Relaxed structures from a DFT study of N2H4 adsorbed on α-cristobalite SiO2(101) with 4.9 single silanols per nm²

They can include metastable forms and reference structures, such as a clean host or a free molecule. Learned potentials proposed many of the starting structures, and made any amorphous part.

A slab (H20N2O64Si32), relaxed in r2SCAN+rVV10 with the first 40 atoms held:
118
Lattice="12.8567 0 0 -2.0524 12.6918 0 0 0 25" pbc="T T F"
H 7.08 2.814 5
H 3.353 5.987 5
H -0.375 9.16 5
H 8.755 12.333 5
H 1.73 0.184 5.474
H 10.859 3.357 5.474
H 7.132 6.53 5.474
H 3.405 9.703 5.474
O 5.86 1.102 6.332
O 2.133 4.275 6.332
O 11.262 7.448 6.332
O 7.535 10.621 6.332
Si 6.589 2.542 6.355
Si 2.862 5.715 6.355
Si -0.866 8.888 6.355
Si 8.264 12.061 6.355
Si 2.254 0.294 6.843
O 9.267 0.518 6.773
Si 11.383 3.467 6.843
O 5.539 3.691 6.773
Si 7.656 6.64 6.843
O 1.812 6.864 6.773
Si 3.929 9.813 6.843
O 10.941 10.037 6.773
O 0 2.816 6.898
O 9.129 5.989 6.898
O 5.402 9.162 6.898
O 1.675 12.335 6.898
Si 5.232 0.017 7.345
O 2.383 1.84 7.29
Si 1.505 3.19 7.345
O 11.512 5.013 7.29
Si 10.634 6.363 7.345
O 7.785 8.186 7.29
Si 6.907 9.536 7.345
O 4.058 11.358 7.29
O 7.806 2.577 7.414
O 4.078 5.75 7.414
O 0.351 8.923 7.414
O 9.48 12.096 7.414
Si 9.099 1.716 7.849
O 10.408 2.667 7.866
Si 5.382 4.893 7.85
O 6.68 5.852 7.864
Si 1.651 8.066 7.855
O 2.954 9.02 7.863
Si 10.779 11.239 7.856
O -0.774 12.193 7.862
O 5.285 0.66 8.817
O 10.654 7.022 8.811
O 6.938 10.182 8.821
O 1.497 3.784 8.858
O 8.832 1.136 9.329
O 5.216 4.321 9.353
O 1.473 7.507 9.363
O 10.592 10.675 9.359
Si 4.602 0.403 10.244
O 9.262 5.309 10.228
O 5.481 8.512 10.223
O 1.747 11.689 10.205
Si 0.876 3.572 10.338
Si 9.997 6.753 10.252
Si 6.266 9.929 10.258
O 0.081 2.17 10.39
O 3.589 1.621 10.555
O 8.945 7.932 10.592
O 5.239 11.126 10.597
O -0.093 4.809 10.71
Si 9.375 1.306 10.843
O 10.832 0.637 10.943
Si 5.712 4.54 10.88
Si 1.95 7.729 10.897
Si 11.056 10.875 10.901
O 7.183 3.94 11.139
O -0.318 10.277 11.133
O 9.532 2.866 11.232
O 3.42 7.113 11.153
O 5.802 6.105 11.261
O 2.07 9.297 11.272
O -1.702 12.426 11.325
O 5.744 0.417 11.388
Si 12.31 1.084 11.433
O 2.079 3.569 11.444
Si 8.746 4.267 11.368
O 11.168 6.817 11.356
Si 4.971 7.482 11.371
O 7.421 9.937 11.391
Si 1.224 10.669 11.358
Si 3.43 2.713 11.733
Si 8.738 9.062 11.737
Si 5.013 12.246 11.746
O 8.338 0.545 11.832
O 4.66 3.753 11.825
Si -0.382 5.979 11.806
O 10.018 10.042 11.828
O 0.908 6.963 11.866
O 9.006 4.94 12.829
O 5.211 8.171 12.833
O 1.448 11.4 12.805
O 12.193 1.652 12.919
H 3.264 0.989 13.133
H 9.921 4.913 13.149
H 6.127 8.145 13.148
H 2.357 11.375 13.137
O 3.287 1.955 13.168
O 8.38 8.338 13.155
O 4.655 11.517 13.159
O -0.778 5.39 13.254
H 8.776 7.475 13.319
H 5.004 10.629 13.295
H 0.033 2.046 13.507
H 1.796 4.094 13.512
H -0.06 4.964 13.8
N 1.323 4.14 14.41
N 0.982 2.788 14.752
H 1.818 2.244 14.944
H 1.98 4.538 15.076
H 0.397 2.816 15.578

A slab (H20N2O64Si32), relaxed in r2SCAN+rVV10 with the first 40 atoms held:
118
Lattice="12.8567 0 0 -2.0524 12.6918 0 0 0 25" pbc="T T F"
H 7.08 2.814 5
H 3.353 5.987 5
H -0.375 9.16 5
H 8.755 12.333 5
H 1.73 0.184 5.474
H 10.859 3.357 5.474
H 7.132 6.53 5.474
H 3.405 9.703 5.474
O 5.86 1.102 6.332
O 2.133 4.275 6.332
O 11.262 7.448 6.332
O 7.535 10.621 6.332
Si 6.589 2.542 6.355
Si 2.862 5.715 6.355
Si -0.866 8.888 6.355
Si 8.264 12.061 6.355
Si 2.254 0.294 6.843
O 9.267 0.518 6.773
Si 11.383 3.467 6.843
O 5.539 3.691 6.773
Si 7.656 6.64 6.843
O 1.812 6.864 6.773
Si 3.929 9.813 6.843
O 10.941 10.037 6.773
O 0 2.816 6.898
O 9.129 5.989 6.898
O 5.402 9.162 6.898
O 1.675 12.335 6.898
Si 5.232 0.017 7.345
O 2.383 1.84 7.29
Si 1.505 3.19 7.345
O 11.512 5.013 7.29
Si 10.634 6.363 7.345
O 7.785 8.186 7.29
Si 6.907 9.536 7.345
O 4.058 11.358 7.29
O 7.806 2.577 7.414
O 4.078 5.75 7.414
O 0.351 8.923 7.414
O 9.48 12.096 7.414
Si 1.645 8.065 7.848
Si 9.106 1.718 7.857
O 10.408 2.674 7.863
Si 5.377 4.894 7.858
O 6.681 5.847 7.863
O 2.954 9.013 7.866
Si 10.782 11.239 7.85
O -0.775 12.196 7.863
O 5.256 0.648 8.828
O 1.532 3.832 8.822
O 10.651 7.004 8.824
O 6.942 10.152 8.834
O 1.383 7.495 9.334
O 8.924 1.152 9.361
O 5.184 4.354 9.369
O 10.613 10.662 9.35
O 0.066 2.159 10.219
O 9.216 5.323 10.239
O 1.775 11.647 10.242
Si 4.601 0.38 10.274
Si 0.857 3.572 10.258
Si 9.993 6.744 10.268
O 5.467 8.508 10.269
Si 6.271 9.916 10.279
O 3.575 1.581 10.616
O -0.164 4.773 10.599
O 8.97 7.944 10.619
O 5.267 11.139 10.589
Si 9.388 1.349 10.902
Si 5.645 4.542 10.914
Si 1.91 7.658 10.853
Si 11.09 10.88 10.883
O 3.379 7.011 10.967
O 7.124 3.942 11.138
O 10.867 0.749 11.156
O -0.301 10.263 11.15
O 9.485 2.912 11.297
O 2.067 9.215 11.271
O -1.656 12.446 11.258
O 5.755 0.39 11.404
Si 12.418 1.129 11.371
O 2.015 3.575 11.386
Si 8.672 4.304 11.385
O 5.742 6.096 11.355
O 11.159 6.768 11.387
Si 4.88 7.459 11.364
O 7.433 9.917 11.41
Si 1.256 10.61 11.384
Si 3.337 2.716 11.749
O 8.36 0.534 11.85
O 4.604 3.715 11.837
Si -0.39 5.891 11.751
O 0.889 6.878 11.836
Si 8.779 9.081 11.757
O 10.019 10.117 11.822
Si 5.028 12.224 11.78
O -0.203 1.823 12.828
O 8.877 5.017 12.837
O 4.984 8.116 12.848
O 1.502 11.283 12.848
H 4.635 9.009 12.956
H 0.703 1.781 13.165
O 2.975 2.009 13.172
H 9.779 5.013 13.185
O -0.745 5.167 13.164
O 8.617 8.406 13.227
H 2.415 11.268 13.17
O 4.723 11.47 13.167
H -0.401 4.279 13.31
H 8.504 7.449 13.263
H 3.389 1.162 13.367
H 7.788 11.767 13.477
H 5.508 11.082 13.74
H 6.907 9.522 14.133
H 8.695 10.758 14.389
N 7.847 11.317 14.385
N 6.704 10.45 14.504
H 6.505 10.353 15.493

A slab (H20N2O64Si32), relaxed in r2SCAN+rVV10 with the first 40 atoms held:
118
Lattice="12.8567 0 0 -2.0524 12.6918 0 0 0 25" pbc="T T F"
H 7.08 2.814 5
H 3.353 5.987 5
H -0.375 9.16 5
H 8.755 12.333 5
H 1.73 0.184 5.474
H 10.859 3.357 5.474
H 7.132 6.53 5.474
H 3.405 9.703 5.474
O 5.86 1.102 6.332
O 2.133 4.275 6.332
O 11.262 7.448 6.332
O 7.535 10.621 6.332
Si 6.589 2.542 6.355
Si 2.862 5.715 6.355
Si -0.866 8.888 6.355
Si 8.264 12.061 6.355
Si 2.254 0.294 6.843
O 9.267 0.518 6.773
Si 11.383 3.467 6.843
O 5.539 3.691 6.773
Si 7.656 6.64 6.843
O 1.812 6.864 6.773
Si 3.929 9.813 6.843
O 10.941 10.037 6.773
O 0 2.816 6.898
O 9.129 5.989 6.898
O 5.402 9.162 6.898
O 1.675 12.335 6.898
Si 5.232 0.017 7.345
O 2.383 1.84 7.29
Si 1.505 3.19 7.345
O 11.512 5.013 7.29
Si 10.634 6.363 7.345
O 7.785 8.186 7.29
Si 6.907 9.536 7.345
O 4.058 11.358 7.29
O 7.806 2.577 7.414
O 4.078 5.75 7.414
O 0.351 8.923 7.414
O 9.48 12.096 7.414
Si 10.783 11.241 7.845
Si 9.105 1.717 7.854
O 10.406 2.675 7.864
Si 5.376 4.893 7.854
O 6.682 5.844 7.865
Si 1.647 8.064 7.851
O 2.952 9.016 7.864
O -0.774 12.198 7.862
O 5.265 0.66 8.823
O 1.535 3.842 8.819
O 10.629 6.988 8.835
O 6.951 10.152 8.835
O 8.918 1.132 9.35
O 1.404 7.494 9.341
O 10.618 10.666 9.343
O 5.176 4.326 9.355
O 0.04 2.202 10.212
O 5.463 8.504 10.243
O 1.784 11.674 10.239
Si 4.612 0.404 10.271
Si 0.852 3.601 10.253
O 9.193 5.368 10.328
Si 9.986 6.781 10.298
Si 6.273 9.901 10.276
O 3.589 1.608 10.61
O -0.153 4.816 10.593
O 8.994 8.007 10.644
O 5.269 11.13 10.582
Si 9.392 1.339 10.886
Si 5.645 4.535 10.891
Si 1.934 7.678 10.86
Si -1.745 10.919 10.863
O 3.396 7.029 11.002
O 10.872 0.743 11.132
O 7.111 3.905 11.131
O -0.289 10.289 11.138
O 9.494 2.909 11.248
O 2.076 9.241 11.249
O -1.623 12.49 11.21
O 5.763 6.089 11.303
O 5.772 0.419 11.397
Si 12.414 1.149 11.352
O 2.007 3.586 11.386
Si 8.653 4.277 11.402
O 11.169 6.807 11.402
Si 4.909 7.473 11.378
O 7.416 9.913 11.426
Si 1.268 10.63 11.375
Si 3.333 2.733 11.746
Si 5.036 12.23 11.747
O 8.353 0.545 11.842
O 4.593 3.746 11.845
Si -0.378 5.927 11.752
O 0.901 6.911 11.845
Si 8.795 9.152 11.776
O 10.04 10.183 11.819
O -0.213 1.827 12.817
O 5.052 8.159 12.823
O 1.504 11.304 12.841
O 8.807 4.869 12.914
O 4.695 11.472 13.146
H 0.694 1.787 13.154
O 2.982 2.018 13.168
H 9.713 5.002 13.223
O -0.734 5.197 13.164
H 5.008 10.562 13.242
H 2.411 11.256 13.176
H 3.37 1.153 13.338
H -0.384 4.311 13.31
O 8.659 8.498 13.26
H 5.615 7.609 13.5
H 7.398 6.574 13.75
H 9.452 8.54 13.798
H 5.269 5.193 13.909
N 6.564 6.645 14.329
H 6.709 4.642 14.425
N 6 5.348 14.595
H 6.85 7.042 15.216

A slab (H20N2O64Si32), relaxed in r2SCAN+rVV10 with the first 40 atoms held:
118
Lattice="12.8567 0 0 -2.0524 12.6918 0 0 0 25" pbc="T T F"
H 7.08 2.814 5
H 3.353 5.987 5
H -0.375 9.16 5
H 8.755 12.333 5
H 1.73 0.184 5.474
H 10.859 3.357 5.474
H 7.132 6.53 5.474
H 3.405 9.703 5.474
O 5.86 1.102 6.332
O 2.133 4.275 6.332
O 11.262 7.448 6.332
O 7.535 10.621 6.332
Si 6.589 2.542 6.355
Si 2.862 5.715 6.355
Si -0.866 8.888 6.355
Si 8.264 12.061 6.355
Si 2.254 0.294 6.843
O 9.267 0.518 6.773
Si 11.383 3.467 6.843
O 5.539 3.691 6.773
Si 7.656 6.64 6.843
O 1.812 6.864 6.773
Si 3.929 9.813 6.843
O 10.941 10.037 6.773
O 0 2.816 6.898
O 9.129 5.989 6.898
O 5.402 9.162 6.898
O 1.675 12.335 6.898
Si 5.232 0.017 7.345
O 2.383 1.84 7.29
Si 1.505 3.19 7.345
O 11.512 5.013 7.29
Si 10.634 6.363 7.345
O 7.785 8.186 7.29
Si 6.907 9.536 7.345
O 4.058 11.358 7.29
O 7.806 2.577 7.414
O 4.078 5.75 7.414
O 0.351 8.923 7.414
O 9.48 12.096 7.414
Si 1.646 8.064 7.848
Si 9.106 1.719 7.856
O 10.408 2.675 7.863
Si 5.377 4.891 7.851
O 6.678 5.848 7.865
O 2.954 9.013 7.866
Si 10.784 11.239 7.853
O -0.775 12.198 7.862
O 5.254 0.675 8.812
O 1.539 3.84 8.819
O 10.659 7.01 8.821
O 6.9 10.142 8.844
O 5.181 4.311 9.347
O 1.406 7.481 9.335
O 8.928 1.158 9.361
O 10.629 10.672 9.358
O 0.068 2.178 10.215
O 9.186 5.361 10.23
O 1.812 11.665 10.241
Si 4.604 0.416 10.259
Si 0.861 3.59 10.254
Si 9.99 6.767 10.263
Si 6.272 9.961 10.322
O 5.468 8.554 10.383
O 3.549 1.597 10.59
O -0.159 4.794 10.585
O 8.986 7.984 10.605
O 5.288 11.193 10.65
Si 9.401 1.381 10.896
Si 5.653 4.51 10.882
Si 1.915 7.666 10.857
Si -1.741 10.902 10.889
O 3.378 7.004 11.022
O 7.132 3.915 11.119
O 10.873 0.767 11.152
O 2.074 9.223 11.246
O -0.27 10.305 11.163
O 9.525 2.952 11.26
O 5.755 6.073 11.278
O -1.646 12.471 11.258
O 5.769 0.489 11.369
Si 12.422 1.15 11.368
O 2.015 3.596 11.388
Si 8.671 4.317 11.366
O 11.149 6.77 11.391
Si 4.891 7.433 11.39
O 7.474 9.972 11.41
Si 1.295 10.632 11.387
Si 3.332 2.721 11.737
Si -0.392 5.901 11.746
O 4.608 3.713 11.828
O 0.88 6.897 11.839
Si 8.803 9.112 11.754
O 10.057 10.129 11.835
Si 5.019 12.317 11.805
O 8.366 0.611 11.866
O -0.2 1.852 12.823
O 8.862 5.022 12.826
O 1.575 11.294 12.846
O 5.02 8.063 12.887
H 2.501 11.295 13.14
H 0.703 1.799 13.166
O 2.978 2.009 13.159
H 9.76 5.006 13.182
O -0.731 5.159 13.155
H 8.567 7.453 13.236
O 8.618 8.415 13.211
O 4.65 11.666 13.22
H -0.422 4.251 13.262
H 3.398 1.164 13.351
H 4.658 7.546 13.61
H 7.71 11.791 13.601
H 5.375 11.149 13.747
H 6.736 9.525 13.992
H 8.573 10.663 14.411
N 6.572 10.41 14.469
N 7.742 11.245 14.456
H 6.361 10.208 15.439
